Relaxed crystal structures

SnGeS2 (Cm), relaxed in r2SCAN+rVV10:
{"group": "Cm", "cell": {"a": 11.111, "b": 3.791, "c": 4.374, "beta": 88.17}, "sites": [["Sn", "2a", 0.122, 0, 0.1], ["Ge", "2a", 0.8769, 0, 0.5947], ["S", "2a", 0.3559, 0, -0.0485], ["S", "2a", 0.6672, 0, 0.4964]]}

Ba3Zr2S7 (Cmcm), relaxed in r2SCAN+rVV10:
{"group": "Cmcm", "cell": {"a": 25.416, "b": 7.168, "c": 7.003}, "sites": [["Ba", "4c", 0, 0.2459, 0.25], ["Ba", "8g", 0.1815, 0.2652, 0.25], ["Zr", "8g", 0.0998, 0.7504, 0.25], ["S", "4c", 0, 0.8037, 0.25], ["S", "8e", 0.106, 0, 0], ["S", "8e", 0.4137, 0, 0], ["S", "8g", 0.1981, 0.7063, 0.25]]}

SnSeS (P63mc), relaxed in r2SCAN+rVV10:
{"group": "P6_3mc", "cell": {"a": 3.743, "c": 12.25}, "sites": [["Sn", "2b", "1/3", "2/3", 0], ["S", "2a", 0, 0, 0.1184], ["Se", "2b", "1/3", "2/3", 0.3701]]}

SnGeS2 (P21/c), relaxed in r2SCAN+rVV10:
{"group": "P2_1/c", "cell": {"a": 7.547, "b": 4.457, "c": 10.88, "beta": 89.11}, "sites": [["Sn", "4e", 0.1333, 0.1251, 0.1123], ["Ge", "4e", 0.6242, 0.1506, 0.1299], ["S", "4e", 0.1324, 0, 0.3502], ["S", "4e", 0.6136, 0.0178, 0.3471]]}
